Relaxed surfaces of Li2HgSiSe4 (Pmn21)

Miller indices refer to the conventional cell with roughly a = 8.0 Å, b = 7.1 Å, c = 6.7 Å. A slab's termination, or an adsorbate's site, needn't be the most stable one. Unless it was free, the lattice is the bulk crystal's, which may come from another functional.

A (120) slab (8 Hg, 16 Li, 32 Se and 8 Si atoms), relaxed in r2SCAN+rVV10:
64
Lattice="6.6942 0 0 0 17.5411 0 0 0 28.0775" pbc="T T F"
Se 4.153 4.146 6.991
Se 0.707 7.116 7.37
Li 6.524 4.807 7.523
Hg 3.136 6.365 7.888
Se 4.094 0.859 8.487
Se 1.126 3.041 8.672
Si 3.418 2.988 8.818
Li 6.506 1.017 9.089
Si 0.099 7.91 9.426
Se 4.476 7.983 9.471
Se 0.772 10.002 9.701
Li 3.239 10.143 9.791
Se 4.102 14.481 10.204
Li 6.524 14.841 10.721
Hg 3.514 17.029 10.721
Se 4.069 4 10.76
Hg 0.078 4.047 10.936
Se 0.767 17.125 10.854
Li 3.421 6.45 11.213
Se 0.862 6.598 11.164
Se 4.266 11.273 11.805
Li 0.101 10.951 11.911
Se 1.148 13.22 12
Si 3.424 13.38 12.07
Si 0.072 0.483 12.815
Se 4.491 0.574 12.927
Li 3.395 2.807 12.862
Se 0.878 2.603 13.069
Se 4.212 7.238 13.499
Li 0.051 7.416 13.455
Hg 3.403 9.824 13.882
Se 0.736 9.764 14.039
Se 4.083 14.299 14.038
Hg 0.055 14.239 14.196
Li 3.398 16.646 14.623
Se 0.865 16.825 14.579
Se 4.225 3.919 15.008
Li 0.048 3.715 15.216
Se 1.144 5.947 15.151
Si 3.419 6.039 15.263
Si 0.077 10.682 16.008
Se 4.495 10.843 16.077
Li 3.448 13.112 16.167
Se 0.919 12.79 16.272
Li 0.074 0.071 16.865
Se 4.209 17.464 16.914
Hg 3.425 2.475 17.141
Se 4.114 6.937 17.224
Se 0.721 2.522 17.317
Hg 0.167 7.034 17.357
Li 3.177 9.222 17.356
Se 0.755 9.581 17.873
Li 6.586 13.92 18.286
Se 4.119 14.061 18.377
Se 1.129 16.08 18.606
Si 3.447 16.152 18.651
Li 3.159 5.504 18.989
Si 0.071 3.533 19.259
Se 4.473 3.48 19.406
Se 0.747 5.662 19.59
Hg 6.483 0.156 20.19
Li 3.177 1.715 20.555
Se 4.054 16.946 20.708
Se 0.806 2.375 21.087

A (230) slab (12 Hg, 24 Li, 48 Se and 12 Si atoms), relaxed in r2SCAN+rVV10 with the first 48 atoms held:
96
Lattice="6.6942 0 0 0 27.9237 0 0 0 28.2956" pbc="T T F"
Li 0.008 25.051 11.134
Li 0.008 11.043 11.161
Si 0.033 18.05 11.152
Se 0.838 20.182 11.205
Se 4.185 24.828 11.193
Hg 3.355 27.405 11.232
Se 4.456 18.127 11.283
Se 0.685 27.451 11.31
Se 4.033 14.435 12.922
Se 1.109 23.759 12.949
Hg 0.008 14.481 13
Se 0.838 17.057 13.039
Se 4.185 21.704 13.027
Li 3.355 2.919 13.071
Li 3.355 16.834 13.098
Si 3.38 23.836 13.08
Si 0.033 0.627 13.183
Se 0.838 2.759 13.237
Se 4.185 7.405 13.225
Li 0.008 7.628 13.165
Li 0.008 21.544 13.193
Se 4.456 0.704 13.315
Se 0.685 10.028 13.342
Hg 3.355 9.982 13.264
Se 1.109 6.335 14.98
Se 4.033 24.936 14.954
Hg 0.008 24.982 15.032
Se 4.185 4.281 15.059
Si 3.38 6.413 15.112
Li 3.355 13.419 15.103
Li 3.355 27.335 15.13
Se 0.838 27.558 15.071
Li 0.008 4.121 15.224
Si 0.033 11.127 15.215
Li 0.008 18.129 15.197
Se 4.456 11.205 15.347
Se 0.838 13.259 15.269
Se 4.185 17.906 15.256
Hg 3.355 20.482 15.295
Se 0.685 20.528 15.374
Se 4.033 7.512 16.985
Se 1.109 16.836 17.012
Hg 0.008 7.558 17.064
Se 0.838 10.135 17.103
Se 4.185 14.781 17.091
Si 3.38 16.913 17.144
Li 3.355 23.92 17.135
Li 3.355 9.912 17.162
Se 4.098 3.673 7.051
Se 0.643 6.66 7.115
Li 6.469 4.379 7.489
Hg 3.069 5.964 7.719
Se 1.069 2.77 8.838
Se 4.022 0.556 8.866
Si 3.361 2.712 8.988
Si 0.033 7.674 9.075
Se 4.409 7.715 9.143
Se 0.688 9.786 9.095
Li 3.148 9.876 9.135
Se 4.123 14.193 9.103
Se 0.635 17.082 9.168
Li 6.415 0.834 9.461
Li 6.536 14.767 9.467
Hg 3.077 16.488 9.77
Se 4.014 3.893 10.83
Se 0.806 6.568 10.949
Se 1.113 13.246 10.915
Hg 0.023 4.019 10.986
Li 3.363 6.374 11.04
Se 4.192 11.173 11.022
Si 3.39 13.293 11.067
Li 3.27 20.326 11.151
Li 6.617 14.637 17.145
Si 0.043 21.67 17.229
Se 4.153 0.471 17.347
Li 0.016 0.666 17.255
Hg 3.37 3.02 17.309
Se 0.845 23.79 17.274
Se 4.46 21.717 17.381
Se 0.667 3.147 17.465
Hg 6.424 18.475 18.526
Li 3.068 6.205 18.834
Li 3.189 20.197 18.829
Se 3.982 17.881 19.127
Se 0.776 20.771 19.193
Li 6.495 25.087 19.161
Se 4.035 25.177 19.201
Se 1.062 27.248 19.153
Si 3.38 27.289 19.221
Si 0.014 4.327 19.308
Se 0.675 6.483 19.43
Se 4.416 4.269 19.457
Hg 6.416 1.076 20.577
Li 3.122 2.661 20.807
Se 3.99 0.38 21.18
Se 0.751 3.367 21.245
